Relaxed structures: amorphous In0.8Ta0.2O1.7 on GaN

The learned potential PET-MAD made the insulator by melting and quenching. DFT then relaxed each cell, the stacks only partly.

A periodic stack with two interfaces, and hydrogen caps where the channel is cut (Ga120H18In35N120O84Ta9), relaxed in r2SCAN:
386
Lattice="9.5674 5.5237 0 -9.5674 5.5237 0 0 0 47.0451" pbc="T T T"
Ga -4.771 2.789 0.009
Ga -1.605 2.781 -0.001
Ga 1.585 2.792 0.036
Ga -6.392 5.525 0.005
Ga -3.195 5.51 0.026
Ga 3.194 5.527 0.008
Ga 9.54 5.523 0.051
Ga -1.603 8.303 0.075
N -3.198 1.847 0.633
N 3.184 1.848 0.634
N -0.017 1.86 0.631
N -4.794 4.614 0.647
N 1.596 4.629 0.65
N 4.774 4.597 0.639
N -3.209 7.362 0.619
N 0.002 7.386 0.649
N 3.189 7.389 0.599
N -7.987 4.611 0.67
N -1.581 4.619 0.652
N 7.938 4.62 0.658
Ga -0.004 1.846 2.59
Ga 3.193 1.843 2.584
Ga -4.786 4.605 2.597
Ga -1.59 4.606 2.593
Ga 1.594 4.609 2.596
Ga 4.784 4.6 2.582
Ga 7.965 4.609 2.602
Ga -3.198 7.365 2.585
Ga 0.004 7.367 2.595
Ga 3.188 7.369 2.576
Ga 6.378 7.363 2.586
Ga 1.594 10.126 2.601
N 0 0 3.237
N -4.784 2.762 3.237
N -1.595 2.762 3.237
N 1.595 2.762 3.237
N 4.784 2.762 3.237
N -6.378 5.524 3.237
N -3.189 5.524 3.237
N 0 5.524 3.237
N 3.189 5.524 3.237
N 6.378 5.524 3.237
N -1.595 8.286 3.237
N 1.595 8.286 3.237
Ga 0 0 5.194
Ga -4.784 2.762 5.194
Ga -1.595 2.762 5.194
Ga 1.595 2.762 5.194
Ga 4.784 2.762 5.194
Ga -6.378 5.524 5.194
Ga -3.189 5.524 5.194
Ga 0 5.524 5.194
Ga 3.189 5.524 5.194
Ga 6.378 5.524 5.194
Ga -1.595 8.286 5.194
Ga 1.595 8.286 5.194
N -3.189 1.841 5.835
N 0 1.841 5.835
N 3.189 1.841 5.835
N -7.973 4.603 5.835
N -4.784 4.603 5.835
N -1.595 4.603 5.835
N 1.595 4.603 5.835
N 4.784 4.603 5.835
N 7.973 4.603 5.835
N -3.189 7.365 5.835
N 0 7.365 5.835
N 3.189 7.365 5.835
Ga -3.189 1.841 7.792
Ga 0 1.841 7.792
Ga 3.189 1.841 7.792
Ga -7.973 4.603 7.792
Ga -4.784 4.603 7.792
Ga -1.595 4.603 7.792
Ga 1.595 4.603 7.792
Ga 4.784 4.603 7.792
Ga 7.973 4.603 7.792
Ga -3.189 7.365 7.792
Ga 0 7.365 7.792
Ga 3.189 7.365 7.792
N 0 0 8.432
N -4.784 2.762 8.432
N -1.595 2.762 8.432
N 1.595 2.762 8.432
N 4.784 2.762 8.432
N -6.378 5.524 8.432
N -3.189 5.524 8.432
N 0 5.524 8.432
N 3.189 5.524 8.432
N 6.378 5.524 8.432
N -1.595 8.286 8.432
N 1.595 8.286 8.432
Ga 0 0 10.389
Ga -4.784 2.762 10.389
Ga -1.595 2.762 10.389
Ga 1.595 2.762 10.389
Ga 4.784 2.762 10.389
Ga -6.378 5.524 10.389
Ga -3.189 5.524 10.389
Ga 0 5.524 10.389
Ga 3.189 5.524 10.389
Ga 6.378 5.524 10.389
Ga -1.595 8.286 10.389
Ga 1.595 8.286 10.389
N -3.189 1.841 11.029
N 0 1.841 11.029
N 3.189 1.841 11.029
N -7.973 4.603 11.029
N -4.784 4.603 11.029
N -1.595 4.603 11.029
N 1.595 4.603 11.029
N 4.784 4.603 11.029
N 7.973 4.603 11.029
N -3.189 7.365 11.029
N 0 7.365 11.029
N 3.189 7.365 11.029
H -3.189 1.841 12.049
H 0 1.841 12.049
H 3.189 1.841 12.049
H -7.973 4.603 12.049
H -1.595 4.603 12.049
H 4.784 4.603 12.049
H -3.189 7.365 12.049
H 0 7.365 12.049
H 3.189 7.365 12.049
H -3.189 1.841 16.009
H 0 1.841 16.009
H 3.189 1.841 16.009
H -7.973 4.603 16.009
H -1.595 4.603 16.009
H 4.784 4.603 16.009
H -3.189 7.365 16.009
H 0 7.365 16.009
H 3.189 7.365 16.009
N -3.189 1.841 17.029
N 0 1.841 17.029
N 3.189 1.841 17.029
N -7.973 4.603 17.029
N -4.784 4.603 17.029
N -1.595 4.603 17.029
N 1.595 4.603 17.029
N 4.784 4.603 17.029
N 7.973 4.603 17.029
N -3.189 7.365 17.029
N 0 7.365 17.029
N 3.189 7.365 17.029
Ga 0 0 17.669
Ga -4.784 2.762 17.669
Ga -1.595 2.762 17.669
Ga 1.595 2.762 17.669
Ga 4.784 2.762 17.669
Ga -6.378 5.524 17.669
Ga -3.189 5.524 17.669
Ga 0 5.524 17.669
Ga 3.189 5.524 17.669
Ga 6.378 5.524 17.669
Ga -1.595 8.286 17.669
Ga 1.595 8.286 17.669
N 0 0 19.626
N -4.784 2.762 19.626
N -1.595 2.762 19.626
N 1.595 2.762 19.626
N 4.784 2.762 19.626
N -6.378 5.524 19.626
N -3.189 5.524 19.626
N 0 5.524 19.626
N 3.189 5.524 19.626
N 6.378 5.524 19.626
N -1.595 8.286 19.626
N 1.595 8.286 19.626
Ga -3.189 1.841 20.266
Ga 0 1.841 20.266
Ga 3.189 1.841 20.266
Ga -7.973 4.603 20.266
Ga -4.784 4.603 20.266
Ga -1.595 4.603 20.266
Ga 1.595 4.603 20.266
Ga 4.784 4.603 20.266
Ga 7.973 4.603 20.266
Ga -3.189 7.365 20.266
Ga 0 7.365 20.266
Ga 3.189 7.365 20.266
N -3.189 1.841 22.223
N 0 1.841 22.223
N 3.189 1.841 22.223
N -7.973 4.603 22.223
N -4.784 4.603 22.223
N -1.595 4.603 22.223
N 1.595 4.603 22.223
N 4.784 4.603 22.223
N 7.973 4.603 22.223
N -3.189 7.365 22.223
N 0 7.365 22.223
N 3.189 7.365 22.223
Ga 0 0 22.863
Ga -4.784 2.762 22.863
Ga -1.595 2.762 22.863
Ga 1.595 2.762 22.863
Ga 4.784 2.762 22.863
Ga -6.378 5.524 22.863
Ga -3.189 5.524 22.863
Ga 0 5.524 22.863
Ga 3.189 5.524 22.863
Ga 6.378 5.524 22.863
Ga -1.595 8.286 22.863
Ga 1.595 8.286 22.863
N 0 0 24.82
N -4.784 2.762 24.82
N -1.595 2.762 24.82
N 1.595 2.762 24.82
N 4.784 2.762 24.82
N -6.378 5.524 24.82
N -3.189 5.524 24.82
N 0 5.524 24.82
N 3.189 5.524 24.82
N 6.378 5.524 24.82
N -1.595 8.286 24.82
N 1.595 8.286 24.82
Ga 1.595 4.597 25.424
Ga 0.004 1.835 25.462
Ga -7.975 4.609 25.476
Ga -4.781 4.598 25.471
Ga -1.6 4.607 25.462
Ga 4.793 4.602 25.46
Ga -6.37 7.365 25.483
Ga -3.194 7.363 25.48
Ga 0 7.36 25.474
Ga 3.193 7.373 25.464
Ga 6.377 7.361 25.482
Ga -1.593 10.125 25.49
N 1.616 4.565 27.334
N 0.015 1.827 27.398
N -7.965 4.613 27.42
N -4.768 4.575 27.425
N -1.607 4.608 27.411
N 4.812 4.609 27.391
N -3.199 7.342 27.434
N 0.013 7.321 27.439
N 3.207 7.381 27.414
N -1.59 10.098 27.447
N -3.175 1.834 27.453
N -6.345 7.349 27.454
Ga 3.192 5.507 27.948
Ga 1.612 2.746 28.019
Ga -1.56 2.763 28.003
Ga 0.054 5.45 28.015
Ga 1.592 8.29 28.033
Ga 4.805 2.785 28.103
Ga -6.354 5.502 28.054
Ga -3.202 5.509 28.073
Ga 6.389 5.509 28.099
Ga -1.585 8.248 28.061
Ga 4.798 8.271 28.096
Ga -0.004 11.044 28.123
O 3.038 5.539 29.746
O 0.014 5.079 29.831
O 0.006 0.026 29.93
O -1.424 2.759 29.862
O 1.608 2.858 29.861
O 4.898 3.044 29.921
O -6.187 5.296 29.918
O -1.695 8.046 29.898
O 1.609 8.368 29.87
O -4.703 2.761 30.013
O -3.324 5.397 29.986
O 6.439 5.581 29.965
In -8.051 4.696 30.92
In -1.307 6.261 30.891
In 2.975 7.252 30.916
In -2.909 1.874 31.045
Ta 0.12 3.296 31.044
In -2.916 9.311 31.043
In 3.446 3.977 31.091
Ta -4.727 4.721 31.172
O 3.241 9.15 32.006
O -0.499 1.943 32.171
O -0.832 4.565 32.158
O 0.273 7.207 32.195
O 1.791 3.445 32.276
O -3.499 3.657 32.253
O 3.609 5.83 32.255
O -4.99 6.073 32.435
O 5.153 3.282 32.533
O -1.407 9.368 32.58
O -2.415 6.776 32.675
O 6.643 6.296 32.809
O -8.305 5.305 32.947
In 8.735 5.749 33.251
Ta -0.804 7.734 33.552
In 4.831 6.416 33.748
In -2.137 4.521 33.763
Ta -4.158 7.371 33.754
In 2.465 9.472 33.973
In 1.899 2.898 34.193
O 3.601 7.835 34.628
O -3.755 5.521 34.731
O -0.737 6.041 34.665
O -2.697 8.184 34.737
O 0.52 8.622 34.66
O 3.893 2.421 34.844
O -1.751 3.046 35.339
O 4.999 5.032 35.276
O 8.334 5.582 35.291
O 0.754 1.783 35.401
O 2.021 4.59 35.465
In 6.84 4.317 36.068
O -6.95 4.462 36.203
In 0.336 5.696 36.346
Ta -0.848 1.792 36.405
Ta 3.707 4.197 36.503
In 0.515 9.419 36.587
In -3.642 4.842 36.657
In 3.394 7.933 36.685
O -4.241 2.929 37.047
O -1.702 5.284 37.336
O 1.389 7.465 37.284
O 2.727 2.8 37.436
O 3.426 5.755 37.447
O -1.333 8.971 37.382
O 5.336 3.555 37.465
O 7.223 6.325 37.547
O -9.088 5.718 37.605
In -6.934 6.198 37.614
O -0.413 2.904 37.903
O -4.778 6.086 37.873
O 0.734 5.196 38.349
In 5.718 7.387 38.809
In 8.176 4.961 38.877
In -3.58 7.534 38.859
In 1.548 3.283 39.127
Ta -1.322 4.566 39.115
O 3.551 7.714 39.101
Ta 2.043 6.566 39.165
O -2.752 3.497 39.456
O 2.199 1.353 39.631
O -1.995 6.164 39.933
O -2.358 8.924 39.948
O 2.833 4.948 39.985
O 0.789 7.37 40.21
O 6.109 5.97 40.303
O -0.045 3.84 40.439
O 9.06 5.785 40.488
O -4.82 7.87 40.542
In 4.772 4.421 40.75
In -1.202 7.748 41.189
In -8.217 6.18 41.321
In 7.671 6.269 41.939
In -4.763 6.628 42.267
In 0.052 3.741 42.525
O 0.006 1.697 42.704
O 2.874 1.776 42.758
O 4.771 4.586 42.842
O -2.917 7.402 42.791
O -1.665 9.905 42.767
O -3.177 2.056 42.927
O -4.596 4.663 42.946
O 1.759 4.709 42.864
O -8.023 4.763 42.865
O -1.752 4.607 42.95
O -0.122 7.415 42.951
O 3.235 7.465 43.038
In -6.338 3.845 43.899
In 3.138 3.629 44.023
Ta -3.072 3.68 44.026
In 6.358 3.691 44.05
In 1.601 6.5 43.954
In 4.798 6.48 43.989
In -0.058 9.329 44.02
In -1.627 6.431 44.199
In 1.461 1 44.301
O 4.755 2.801 45.132
O 1.564 8.37 45.15
O 1.591 2.832 45.239
O -4.668 2.909 45.156
O -1.858 2.932 45.225
O -3.14 5.349 45.22
O -6.508 5.475 45.226
O 3.191 5.536 45.187
O 6.23 5.502 45.175
O 0.044 5.678 45.203
O 9.509 5.49 45.266
O -1.627 8.328 45.25
Ga 4.764 2.76 46.993
Ga 0.009 5.539 47.039
Ga 6.356 5.534 47.014
Ga 1.58 8.319 47.03

A periodic stack with two interfaces, and hydrogen caps where the channel is cut (Ga120H18In35N120O84Ta9), relaxed in r2SCAN:
386
Lattice="9.5674 5.5237 0 -9.5674 5.5237 0 0 0 46.8539" pbc="T T T"
Ga 4.781 2.79 0.003
Ga -6.393 5.492 0.009
Ga -0.004 0.07 0.106
Ga 1.572 8.314 0.095
N -3.183 1.879 0.625
N 0.011 1.925 0.634
N 3.187 1.855 0.61
N -4.761 4.633 0.637
N -1.62 4.646 0.621
N 1.605 4.634 0.619
N 4.788 4.638 0.612
N 7.957 4.64 0.642
N -3.208 7.396 0.631
N -0.039 7.382 0.638
N 3.189 7.402 0.644
N -8.002 4.628 0.702
Ga -3.188 1.846 2.579
Ga 3.188 1.843 2.575
Ga 0.002 1.86 2.594
Ga -7.973 4.607 2.623
Ga -4.774 4.609 2.578
Ga -1.603 4.611 2.571
Ga 1.596 4.606 2.577
Ga 4.786 4.608 2.576
Ga 7.965 4.605 2.591
Ga -3.192 7.364 2.581
Ga -0.01 7.365 2.59
Ga 3.194 7.369 2.595
N 0 0 3.237
N -4.784 2.762 3.237
N -1.595 2.762 3.237
N 1.595 2.762 3.237
N 4.784 2.762 3.237
N -6.378 5.524 3.237
N -3.189 5.524 3.237
N 0 5.524 3.237
N 3.189 5.524 3.237
N 6.378 5.524 3.237
N -1.595 8.286 3.237
N 1.595 8.286 3.237
Ga 0 0 5.194
Ga -4.784 2.762 5.194
Ga -1.595 2.762 5.194
Ga 1.595 2.762 5.194
Ga 4.784 2.762 5.194
Ga -6.378 5.524 5.194
Ga -3.189 5.524 5.194
Ga 0 5.524 5.194
Ga 3.189 5.524 5.194
Ga 6.378 5.524 5.194
Ga -1.595 8.286 5.194
Ga 1.595 8.286 5.194
N -3.189 1.841 5.835
N 0 1.841 5.835
N 3.189 1.841 5.835
N -7.973 4.603 5.835
N -4.784 4.603 5.835
N -1.595 4.603 5.835
N 1.595 4.603 5.835
N 4.784 4.603 5.835
N 7.973 4.603 5.835
N -3.189 7.365 5.835
N 0 7.365 5.835
N 3.189 7.365 5.835
Ga -3.189 1.841 7.792
Ga 0 1.841 7.792
Ga 3.189 1.841 7.792
Ga -7.973 4.603 7.792
Ga -4.784 4.603 7.792
Ga -1.595 4.603 7.792
Ga 1.595 4.603 7.792
Ga 4.784 4.603 7.792
Ga 7.973 4.603 7.792
Ga -3.189 7.365 7.792
Ga 0 7.365 7.792
Ga 3.189 7.365 7.792
N 0 0 8.432
N -4.784 2.762 8.432
N -1.595 2.762 8.432
N 1.595 2.762 8.432
N 4.784 2.762 8.432
N -6.378 5.524 8.432
N -3.189 5.524 8.432
N 0 5.524 8.432
N 3.189 5.524 8.432
N 6.378 5.524 8.432
N -1.595 8.286 8.432
N 1.595 8.286 8.432
Ga 0 0 10.389
Ga -4.784 2.762 10.389
Ga -1.595 2.762 10.389
Ga 1.595 2.762 10.389
Ga 4.784 2.762 10.389
Ga -6.378 5.524 10.389
Ga -3.189 5.524 10.389
Ga 0 5.524 10.389
Ga 3.189 5.524 10.389
Ga 6.378 5.524 10.389
Ga -1.595 8.286 10.389
Ga 1.595 8.286 10.389
N -3.189 1.841 11.029
N 0 1.841 11.029
N 3.189 1.841 11.029
N -7.973 4.603 11.029
N -4.784 4.603 11.029
N -1.595 4.603 11.029
N 1.595 4.603 11.029
N 4.784 4.603 11.029
N 7.973 4.603 11.029
N -3.189 7.365 11.029
N 0 7.365 11.029
N 3.189 7.365 11.029
H -3.189 1.841 12.049
H 0 1.841 12.049
H 3.189 1.841 12.049
H -7.973 4.603 12.049
H -1.595 4.603 12.049
H 4.784 4.603 12.049
H -3.189 7.365 12.049
H 0 7.365 12.049
H 3.189 7.365 12.049
H -3.189 1.841 16.009
H 0 1.841 16.009
H 3.189 1.841 16.009
H -7.973 4.603 16.009
H -1.595 4.603 16.009
H 4.784 4.603 16.009
H -3.189 7.365 16.009
H 0 7.365 16.009
H 3.189 7.365 16.009
N -3.189 1.841 17.029
N 0 1.841 17.029
N 3.189 1.841 17.029
N -7.973 4.603 17.029
N -4.784 4.603 17.029
N -1.595 4.603 17.029
N 1.595 4.603 17.029
N 4.784 4.603 17.029
N 7.973 4.603 17.029
N -3.189 7.365 17.029
N 0 7.365 17.029
N 3.189 7.365 17.029
Ga 0 0 17.669
Ga -4.784 2.762 17.669
Ga -1.595 2.762 17.669
Ga 1.595 2.762 17.669
Ga 4.784 2.762 17.669
Ga -6.378 5.524 17.669
Ga -3.189 5.524 17.669
Ga 0 5.524 17.669
Ga 3.189 5.524 17.669
Ga 6.378 5.524 17.669
Ga -1.595 8.286 17.669
Ga 1.595 8.286 17.669
N 0 0 19.626
N -4.784 2.762 19.626
N -1.595 2.762 19.626
N 1.595 2.762 19.626
N 4.784 2.762 19.626
N -6.378 5.524 19.626
N -3.189 5.524 19.626
N 0 5.524 19.626
N 3.189 5.524 19.626
N 6.378 5.524 19.626
N -1.595 8.286 19.626
N 1.595 8.286 19.626
Ga -3.189 1.841 20.266
Ga 0 1.841 20.266
Ga 3.189 1.841 20.266
Ga -7.973 4.603 20.266
Ga -4.784 4.603 20.266
Ga -1.595 4.603 20.266
Ga 1.595 4.603 20.266
Ga 4.784 4.603 20.266
Ga 7.973 4.603 20.266
Ga -3.189 7.365 20.266
Ga 0 7.365 20.266
Ga 3.189 7.365 20.266
N -3.189 1.841 22.223
N 0 1.841 22.223
N 3.189 1.841 22.223
N -7.973 4.603 22.223
N -4.784 4.603 22.223
N -1.595 4.603 22.223
N 1.595 4.603 22.223
N 4.784 4.603 22.223
N 7.973 4.603 22.223
N -3.189 7.365 22.223
N 0 7.365 22.223
N 3.189 7.365 22.223
Ga 0 0 22.863
Ga -4.784 2.762 22.863
Ga -1.595 2.762 22.863
Ga 1.595 2.762 22.863
Ga 4.784 2.762 22.863
Ga -6.378 5.524 22.863
Ga -3.189 5.524 22.863
Ga 0 5.524 22.863
Ga 3.189 5.524 22.863
Ga 6.378 5.524 22.863
Ga -1.595 8.286 22.863
Ga 1.595 8.286 22.863
N 0 0 24.82
N -4.784 2.762 24.82
N -1.595 2.762 24.82
N 1.595 2.762 24.82
N 4.784 2.762 24.82
N -6.378 5.524 24.82
N -3.189 5.524 24.82
N 0 5.524 24.82
N 3.189 5.524 24.82
N 6.378 5.524 24.82
N -1.595 8.286 24.82
N 1.595 8.286 24.82
Ga 3.191 7.368 25.436
Ga 6.379 7.362 25.45
Ga -0.004 1.834 25.48
Ga -4.779 4.604 25.491
Ga -1.599 4.601 25.471
Ga 1.59 4.6 25.463
Ga 4.788 4.593 25.478
Ga -6.371 7.361 25.461
Ga -3.188 7.359 25.486
Ga -0.002 7.364 25.49
Ga -1.592 10.119 25.477
Ga 1.595 10.125 25.454
N -1.6 4.566 27.412
N 1.593 4.572 27.416
N -6.36 7.322 27.395
N -3.182 7.326 27.423
N 6.379 7.335 27.384
N 3.202 7.354 27.366
N -1.586 10.09 27.431
N 1.599 10.093 27.39
N -0.01 1.794 27.46
N -4.775 4.575 27.476
N 4.793 4.566 27.455
N 0.009 7.34 27.473
Ga -1.61 2.732 28.045
Ga 1.617 2.706 28.024
Ga -6.387 5.493 28.045
Ga 3.195 5.517 27.974
Ga 6.393 5.501 28.038
Ga 4.795 8.243 28.024
Ga 1.623 8.259 28.027
Ga -3.167 5.5 28.14
Ga -0.02 5.481 28.064
Ga -4.773 8.228 28.108
Ga -1.612 8.245 28.117
Ga 0.015 10.987 28.068
O 1.73 2.677 29.847
O 3.019 5.771 29.809
O -1.899 2.722 29.894
O -0.063 5.298 29.907
O -6.677 5.472 29.89
O 6.585 5.68 29.882
O 4.813 7.89 29.88
O -4.785 8.039 29.923
O -1.752 8.252 29.946
O 1.978 8.37 29.878
O 0.137 10.622 29.911
O -3.027 5.482 29.961
In 1.579 4.497 30.805
In -6.367 7.304 31.091
Ta 3.251 7.26 31.08
Ta 6.409 7.282 31.064
In -1.636 9.966 31.1
Ta 1.637 10.044 31.077
In -1.563 4.506 31.186
In -3.22 7.22 31.17
O 4.792 6.5 32.011
O 3.147 9.023 32.012
O -3.196 3.396 32.099
O 3.011 3.759 32.135
O 1.805 6.442 32.059
O 7.791 6.386 32.118
O 0.215 9.131 32.054
O -7.926 6.099 32.228
O -4.876 6.434 32.327
O 0.137 3.49 32.389
O -3.084 9.052 32.367
O -1.728 6.187 32.488
In 0.013 7.212 32.881
In -4.684 4.521 33.125
In -0.067 1.412 33.175
In 4.787 4.207 33.252
In 1.707 4.036 33.856
O -4.466 2.649 34.487
O 9.003 5.305 34.542
O 0.54 5.726 34.505
O 3.554 3.131 34.576
O 3.572 5.717 34.62
O -0.947 8.04 34.611
O -6.072 4.87 34.782
O 0.96 2.258 34.883
O 6.281 5.071 34.948
O -3.554 5.058 35.014
In -6.593 6.808 35.218
In -1.884 6.208 35.389
Ta 5.018 6.567 35.522
Ta -1.614 9.655 35.462
In 1.871 6.397 35.936
Ta -4.871 3.949 36.163
O 3.478 7.684 36.345
O -2.491 7.945 36.554
O -1.125 4.586 36.739
O -3.68 2.415 36.811
In 0.298 2.865 36.837
O -5.873 7.419 37.041
O 1.838 4.388 37.053
O -1.021 10.039 37.228
O 4.94 5.52 37.267
O -6.292 4.446 37.365
O 1.08 1.057 37.607
O -3.834 4.911 37.63
O 1.069 7.134 37.645
In 3.866 3.811 37.803
O -1.272 1.897 37.912
Ta -2.098 4.442 38.411
Ta -0.302 0.303 38.607
In -5.596 6.135 38.605
In -2.369 8.13 38.607
In 5.943 6.89 38.658
In 2.431 8.479 38.674
In 1.153 5.368 38.889
O -1.953 6.097 39.097
O -4.428 8.123 39.194
O -0.321 3.995 39.385
O 7.293 5.569 39.463
O 1.121 10.035 39.486
O -2.869 3.173 39.75
O 3.062 4.549 39.68
O 4.159 7.446 39.688
O -5.871 4.631 40.012
O 1.47 7.002 40.161
O -1.332 8.646 40.242
O -6.771 6.922 40.298
O 0.041 0.973 40.42
In -1.095 2.765 41.074
In 4.152 2.921 41.071
Ta -7.609 5.382 41.121
In -4.646 3.459 41.21
In 3.175 6.15 41.189
In 7.765 4.841 41.42
In -0.026 7.536 41.52
O -6.659 4.041 42.223
O 0.119 9.611 42.208
O -2.91 3.652 42.413
O 6.108 3.918 42.378
O 3.278 4.326 42.449
O -1.65 1.173 42.513
O -4.864 7.02 42.503
O 4.591 7.155 42.474
O -1.517 6.603 42.59
O 1.619 0.957 42.675
O -0.013 3.688 42.671
O 1.708 6.721 42.734
In -3.103 7.539 43.627
In -3.224 1.987 43.82
In -1.629 4.814 43.762
In 1.58 4.829 43.796
In 3.057 8.112 43.835
In 0.037 1.838 43.855
In 4.814 4.693 43.925
In -6.289 6.937 44.012
In -0.034 9.417 44.245
O 1.724 2.788 44.896
O -3.094 5.776 44.926
O -4.795 2.775 44.999
O -1.596 2.849 44.958
O 4.766 2.806 44.963
O -0.002 5.357 45.017
O 3.196 5.608 44.977
O 6.279 5.709 44.958
O -1.713 8.488 44.987
O -0.08 0.197 45.12
O -6.48 5.272 45.08
O 1.459 8.324 45.109
Ga -4.784 2.807 46.839
Ga -1.601 2.818 46.847
Ga 1.62 2.804 46.813
Ga -0.012 5.544 46.836
Ga -3.204 5.574 46.764
Ga 3.191 5.573 46.842
Ga 6.384 5.574 46.813
Ga -1.633 8.315 46.843
